Relaxed structures from a DFT study of the gas-phase reaction HN(CH3)2 + SiCl(OSiH3)3 → HCl + Si(OSiH3)3(N(CH3)2); second reactant: a molecular model of a chloride, surface modeled: silica

They can include metastable forms and fragments. Learned potentials proposed many of the starting structures.

The reactants' complex (2 C, 1 Cl, 16 H, 1 N, 3 O and 4 Si atoms, singlet), relaxed in ωB97X-D3(BJ):
27
pbc="F F F"
C -0.836 1.483 2.642
H -1.485 2.369 2.788
H -1.378 0.588 2.984
H 0.053 1.605 3.283
N -0.412 1.3 1.26
H -1.214 1.036 0.701
C 0.206 2.493 0.697
H -0.452 3.384 0.728
H 0.499 2.302 -0.346
H 1.121 2.729 1.264
Si 1.593 -0.714 1.546
H 0.476 -1.079 2.445
H 2.692 -1.689 1.793
H 2.148 0.629 1.82
O 1.227 -0.935 -0.052
Si -0.009 -1.088 -1.059
Cl -1.694 -1.67 -0.037
O 0.326 -2.223 -2.158
Si 1.17 -3.639 -2.113
H 0.602 -4.539 -3.144
H 1.042 -4.261 -0.771
H 2.601 -3.379 -2.407
O -0.353 0.296 -1.817
Si -1.688 1.069 -2.388
H -2.479 1.595 -1.245
H -1.227 2.198 -3.229
H -2.529 0.141 -3.182

An intermediate (2 C, 1 Cl, 16 H, 1 N, 3 O and 4 Si atoms, singlet), relaxed in ωB97X-D3(BJ):
27
pbc="F F F"
C -0.775 -0.408 -2.395
H -1.251 0.188 -3.186
H 0.134 -0.887 -2.783
H -1.477 -1.177 -2.05
N -0.432 0.473 -1.257
H -1.34 0.84 -0.806
C 0.4 1.631 -1.65
H 0.528 2.288 -0.78
H -0.105 2.188 -2.451
H 1.382 1.285 -2
Si -0.05 1.583 2.517
H -1.117 0.9 3.269
H 1.106 1.806 3.429
H -0.449 2.888 1.954
O 0.592 0.611 1.324
Si 0.248 -0.439 0.171
Cl -2.549 1.107 0.584
O -0.75 -1.633 0.501
Si -2.205 -2.03 1.206
H -2.416 -1.304 2.472
H -3.306 -1.869 0.234
H -2.06 -3.481 1.509
O 1.638 -1.029 -0.418
Si 3.214 -0.908 0.058
H 4.004 -1.822 -0.799
H 3.355 -1.288 1.483
H 3.682 0.488 -0.138
